Relaxed point defects in Hf2TiC3 (P-3m1)

Each is one defect in a periodic cell, named by the atoms that it adds and removes. Nearby atoms may have rearranged, and its site needn't be the most stable one. Unless it was free, the lattice is the bulk crystal's, which may come from another functional.

O in place of one C atom (C26Hf18OTi9), relaxed in r2SCAN:
54
Lattice="4.8257 -2.7861 -7.8502 0 5.5723 -7.8502 4.8257 2.7861 7.8502" pbc="T T T"
C 4.826 2.797 -11.767
Hf 4.826 0.922 -10.418
Hf 3.197 3.703 -10.442
Hf 6.455 3.703 -10.442
O 4.826 4.644 -9.172
C 4.826 -0.929 -9.083
C 3.228 1.865 -9.074
C 6.424 1.865 -9.074
C 1.621 4.649 -9.074
C 8.031 4.649 -9.074
Ti 1.61 2.787 -7.852
Ti 8.041 2.787 -7.852
Ti 4.826 2.697 -7.81
C 4.826 0.943 -6.633
C 3.225 3.72 -6.633
C 6.426 3.72 -6.633
Hf 4.826 -0.929 -5.27
Hf 3.207 1.858 -5.272
Hf 6.445 1.858 -5.272
Hf 1.604 4.634 -5.272
Hf 4.826 4.644 -5.302
Hf 8.047 4.634 -5.272
C 3.227 -0.005 -3.917
C 6.425 -0.005 -3.917
C 1.613 2.789 -3.928
C 4.826 2.776 -3.911
C 8.038 2.789 -3.928
C 3.208 5.577 -3.911
C 6.443 5.577 -3.911
Hf 1.603 0.932 -2.567
Hf 8.048 0.932 -2.567
Hf 4.826 0.952 -2.592
Hf 3.222 3.717 -2.578
Hf 6.43 3.717 -2.578
Hf 4.826 6.496 -2.578
C 3.219 1.844 -1.224
C 6.433 1.844 -1.224
C 4.826 4.644 -1.228
Ti 3.14 0.045 0.04
Ti 6.512 0.045 0.04
Ti 1.612 2.788 0
Ti 4.826 2.784 -0.001
Ti 8.039 2.788 0
Ti 4.826 8.354 0
C 1.621 0.922 1.217
C 4.826 0.919 1.217
C 8.031 0.922 1.217
C 3.214 3.713 1.233
C 6.438 3.713 1.233
C 4.826 6.505 1.233
Hf 3.223 1.866 2.578
Hf 6.428 1.866 2.578
Hf 4.826 4.644 2.568
C 4.826 2.781 3.922

Si in place of one C atom (C26Hf18SiTi9), relaxed in r2SCAN:
54
Lattice="4.8257 -2.7861 -7.8502 0 5.5723 -7.8502 4.8257 2.7861 7.8502" pbc="T T T"
C 4.83 2.782 -11.788
Hf 3.144 3.673 -10.49
Hf 6.516 3.673 -10.489
Hf 4.83 0.922 -10.431
C 4.83 -0.926 -9.091
C 3.216 1.835 -9.077
C 6.445 1.836 -9.077
C 1.589 4.654 -9.077
C 8.072 4.654 -9.077
Si 4.83 4.646 -8.931
Ti 3.219 0.004 -7.862
Ti 4.83 2.585 -7.783
C 4.83 0.901 -6.612
C 3.201 3.705 -6.608
C 6.46 3.705 -6.608
Hf 3.203 1.862 -5.278
Hf 6.458 1.862 -5.278
Hf 1.605 4.629 -5.278
Hf 4.831 4.646 -5.327
Hf 8.055 4.629 -5.278
Hf 4.83 -0.926 -5.249
C 3.216 0.006 -3.938
C 6.445 0.006 -3.938
C 1.611 2.788 -3.926
C 4.83 2.801 -3.934
C 8.05 2.788 -3.926
C 3.232 5.569 -3.934
C 6.429 5.569 -3.934
Hf 1.605 0.936 -2.581
Hf 8.056 0.936 -2.581
Hf 4.83 1.021 -2.639
Hf 3.222 3.718 -2.573
Hf 6.439 3.718 -2.573
Hf 4.83 6.503 -2.573
C 3.203 1.877 -1.227
C 6.457 1.877 -1.227
C 4.83 4.646 -1.227
Ti 0.005 0 -0.012
Ti 1.615 2.79 -0.012
Ti 4.83 2.804 0.007
Ti 3.235 5.567 0.007
Ti 6.425 5.567 0.007
Ti 3.046 0.104 0.067
Ti 6.615 0.104 0.067
C 1.587 0.947 1.238
C 8.074 0.947 1.238
C 4.83 0.955 1.242
C 3.23 3.722 1.23
C 6.431 3.722 1.23
C 4.83 6.494 1.23
Hf 3.233 1.876 2.573
Hf 6.428 1.876 2.572
Hf 4.83 4.646 2.571
C 4.83 2.791 3.924

F in place of one C atom (C26FHf18Ti9), relaxed in r2SCAN:
54
Lattice="4.8257 -2.7861 -7.8502 0 5.5723 -7.8502 4.8257 2.7861 7.8502" pbc="T T T"
C 4.83 2.804 -11.758
Hf 3.146 3.673 -10.493
Hf 6.515 3.673 -10.492
Hf 4.83 0.927 -10.412
F 4.831 4.647 -9.156
C 4.83 -0.926 -9.078
C 3.234 1.869 -9.074
C 6.427 1.869 -9.073
C 1.627 4.652 -9.074
C 8.033 4.652 -9.073
Ti 1.62 2.793 -7.853
Ti 8.041 2.793 -7.853
Ti 3.22 0.003 -7.849
Ti 4.83 2.621 -7.767
C 4.83 0.941 -6.628
C 3.231 3.723 -6.64
C 6.43 3.723 -6.64
Hf 3.2 1.862 -5.27
Hf 6.461 1.862 -5.27
Hf 1.604 4.626 -5.27
Hf 4.831 4.646 -5.324
Hf 8.057 4.626 -5.27
Hf 4.831 -0.926 -5.249
C 3.235 -0.005 -3.908
C 6.426 -0.005 -3.909
C 1.618 2.792 -3.929
C 4.83 2.777 -3.91
C 8.042 2.792 -3.929
C 3.211 5.581 -3.91
C 6.449 5.581 -3.911
Hf 1.609 0.934 -2.561
Hf 8.052 0.934 -2.562
Hf 4.83 1.019 -2.642
Hf 3.226 3.72 -2.573
Hf 6.435 3.72 -2.572
Hf 4.83 6.499 -2.572
C 3.224 1.845 -1.223
C 6.437 1.845 -1.223
C 4.83 4.646 -1.227
Ti 0.005 0.001 0.002
Ti 1.616 2.79 0.002
Ti 4.831 2.781 -0.003
Ti 3.077 0.087 0.083
Ti 6.584 0.086 0.083
C 1.622 0.926 1.223
C 4.83 0.921 1.21
C 8.039 0.926 1.222
C 3.217 3.715 1.238
C 6.443 3.715 1.238
C 4.83 6.509 1.238
Hf 3.235 1.878 2.58
Hf 6.426 1.878 2.58
Hf 4.831 4.646 2.57
C 4.83 2.782 3.922

S in place of one C atom (C26Hf18STi9), relaxed in r2SCAN:
54
Lattice="4.8257 -2.7861 -7.8502 0 5.5723 -7.8502 4.8257 2.7861 7.8502" pbc="T T T"
C 4.826 2.786 -11.777
Hf 3.136 3.668 -10.496
Hf 6.515 3.668 -10.496
Hf 4.826 0.917 -10.427
C 4.826 -0.929 -9.086
C 3.218 1.845 -9.078
C 6.434 1.845 -9.078
C 1.598 4.65 -9.078
C 8.053 4.65 -9.078
S 4.826 4.644 -9.009
Ti 4.826 2.613 -7.786
C 4.826 0.91 -6.617
C 3.2 3.705 -6.61
C 6.451 3.705 -6.61
Hf 4.826 -0.929 -5.259
Hf 3.198 1.86 -5.279
Hf 6.453 1.86 -5.279
Hf 1.602 4.626 -5.279
Hf 4.826 4.644 -5.316
Hf 8.05 4.626 -5.279
C 3.217 0 -3.927
C 6.434 0 -3.927
C 1.608 2.786 -3.927
C 4.826 2.799 -3.934
C 8.043 2.786 -3.927
C 3.228 5.566 -3.934
C 6.423 5.566 -3.934
Hf 1.598 0.935 -2.576
Hf 8.053 0.935 -2.576
Hf 4.826 1.022 -2.646
Hf 3.219 3.716 -2.575
Hf 6.433 3.716 -2.575
Hf 4.826 6.499 -2.575
C 3.206 1.863 -1.228
C 6.445 1.863 -1.228
C 4.826 4.644 -1.227
Ti 1.611 2.787 -0.007
Ti 4.826 2.799 0.005
Ti 8.041 2.787 -0.007
Ti 3.228 5.566 0.005
Ti 6.424 5.566 0.005
Ti 3.068 0.086 0.064
Ti 6.584 0.086 0.064
C 1.593 0.938 1.234
C 4.826 0.948 1.24
C 8.059 0.938 1.234
C 3.221 3.717 1.23
C 6.43 3.717 1.23
C 4.826 6.497 1.23
Hf 3.229 1.872 2.571
Hf 6.422 1.872 2.571
Hf 4.826 4.644 2.571
C 4.826 2.787 3.923
Ti 4.826 2.784 7.844

N in place of one C atom (C26Hf18NTi9), relaxed in r2SCAN:
54
Lattice="4.8257 -2.7861 -7.8502 0 5.5723 -7.8502 4.8257 2.7861 7.8502" pbc="T T T"
N 4.831 2.789 -11.773
Hf 4.83 0.927 -10.416
Hf 3.218 3.72 -10.416
Hf 6.443 3.72 -10.416
C 4.831 -0.921 -9.083
C 3.228 1.864 -9.084
C 6.432 1.864 -9.084
C 1.618 4.644 -9.083
C 4.83 4.639 -9.084
C 8.043 4.644 -9.083
Ti 4.831 2.789 -7.852
Ti 3.219 0.003 -7.849
Ti 1.612 2.786 -7.849
C 4.83 0.926 -6.614
C 3.217 3.72 -6.614
C 6.443 3.72 -6.614
Hf 4.83 -0.922 -5.281
Hf 3.222 1.86 -5.282
Hf 6.438 1.86 -5.282
Hf 1.617 4.644 -5.281
Hf 4.83 4.645 -5.282
Hf 8.044 4.644 -5.281
C 3.227 -0.007 -3.923
C 6.433 -0.007 -3.923
C 1.608 2.798 -3.923
C 4.83 2.789 -3.922
C 8.053 2.798 -3.923
C 3.211 5.575 -3.923
C 6.45 5.575 -3.923
Hf 1.612 0.931 -2.565
Hf 4.83 0.933 -2.573
Hf 8.048 0.931 -2.565
Hf 3.223 3.717 -2.573
Hf 6.438 3.717 -2.573
Hf 4.83 6.504 -2.565
C 3.22 1.859 -1.225
C 6.442 1.858 -1.225
C 4.83 4.65 -1.225
Ti 0.005 0.003 0.005
Ti 3.223 0.004 0.002
Ti 6.438 0.005 0.002
Ti 1.615 2.789 0.002
Ti 4.83 2.788 0.002
Ti 3.223 5.573 0.002
C 1.606 0.927 1.237
C 4.83 0.928 1.228
C 8.054 0.927 1.237
C 3.219 3.719 1.228
C 6.442 3.719 1.228
C 4.83 6.511 1.237
Hf 3.223 1.861 2.576
Hf 6.438 1.861 2.576
Hf 4.83 4.645 2.576
C 4.83 2.789 3.925

P in place of one C atom (C26Hf18PTi9), relaxed in r2SCAN:
54
Lattice="4.8257 -2.7861 -7.8502 0 5.5723 -7.8502 4.8257 2.7861 7.8502" pbc="T T T"
C 4.826 2.78 -11.784
Hf 3.145 3.673 -10.486
Hf 6.506 3.673 -10.486
Hf 4.826 0.918 -10.43
C 4.826 -0.929 -9.087
C 3.213 1.838 -9.078
C 6.438 1.838 -9.078
C 1.59 4.65 -9.078
C 8.062 4.65 -9.078
P 4.826 4.644 -8.992
Ti 4.826 2.624 -7.794
C 4.826 0.905 -6.613
C 3.195 3.702 -6.605
C 6.456 3.702 -6.605
Hf 4.826 -0.929 -5.26
Hf 3.201 1.86 -5.28
Hf 6.45 1.86 -5.28
Hf 1.603 4.629 -5.28
Hf 4.826 4.644 -5.315
Hf 8.049 4.629 -5.28
C 3.212 0.003 -3.934
C 6.439 0.003 -3.934
C 1.606 2.785 -3.926
C 4.826 2.801 -3.938
C 8.045 2.785 -3.926
C 3.23 5.565 -3.938
C 6.421 5.565 -3.938
Hf 1.599 0.934 -2.579
Hf 8.052 0.934 -2.579
Hf 4.826 1.011 -2.635
Hf 3.218 3.715 -2.575
Hf 6.434 3.715 -2.575
Hf 4.826 6.5 -2.575
C 3.202 1.871 -1.228
C 6.449 1.871 -1.228
C 4.826 4.644 -1.228
Ti 1.61 2.787 -0.009
Ti 4.826 2.802 0.006
Ti 8.041 2.787 -0.009
Ti 3.231 5.565 0.006
Ti 6.421 5.565 0.006
Ti 3.077 0.081 0.056
Ti 6.575 0.081 0.056
C 1.588 0.94 1.237
C 8.063 0.94 1.237
C 4.826 0.954 1.245
C 3.224 3.719 1.228
C 6.428 3.719 1.228
C 4.826 6.493 1.228
Hf 3.227 1.87 2.57
Hf 6.424 1.87 2.57
Hf 4.826 4.644 2.572
C 4.826 2.789 3.925
Ti 4.826 2.784 7.841
